Relaxed structures from a DFT study of the gas-phase reaction CH3C(O)OH + SiH(NH2)3 → H2 + Si(NH2)3(OC(O)(CH3)); second reactant: a molecular model of a hydride on nitride, surface modeled: silicon nitride

They can include metastable forms and fragments. Learned potentials proposed many of the starting structures.

A free molecule (2 C, 9 H, 3 N, 2 O and 1 Si atoms, singlet), relaxed in ωB97X-D3(BJ):
17
pbc="F F F"
C -1.799 -1.399 -1.841
H -1.289 -2.373 -1.883
H -2.676 -1.515 -1.186
H -2.115 -1.092 -2.845
C -0.868 -0.372 -1.251
O -0.523 0.648 -1.816
O -0.445 -0.69 -0.027
Si 0.622 0.344 0.808
N 2.06 0.322 -0.118
H 1.989 0.539 -1.101
H 2.899 0.712 0.283
N -0.286 1.765 1.092
H 0.081 2.453 1.731
H -0.729 2.205 0.298
N 1.035 -0.268 2.338
H 1.675 -1.042 2.423
H 0.371 -0.237 3.096

The reactants' complex (2 C, 11 H, 3 N, 2 O and 1 Si atoms, singlet), relaxed in ωB97X-D3(BJ):
19
pbc="F F F"
C -0.855 -2.925 -2.179
H -0.173 -3.064 -3.031
H -1.822 -2.59 -2.583
H -0.979 -3.87 -1.637
C -0.3 -1.868 -1.255
O -0.026 -2.065 -0.087
O -0.141 -0.695 -1.864
H 0.25 -0.022 -1.227
N -0.028 0.178 1.971
H -0.028 -0.701 1.465
H -0.443 0.111 2.886
Si -0.02 1.646 1.118
H -1.265 2.167 0.49
N 0.998 1.275 -0.266
H 1.122 2.033 -0.928
H 1.909 0.897 -0.031
N 0.445 2.879 2.207
H 0.146 3.834 2.098
H 1.213 2.779 2.851
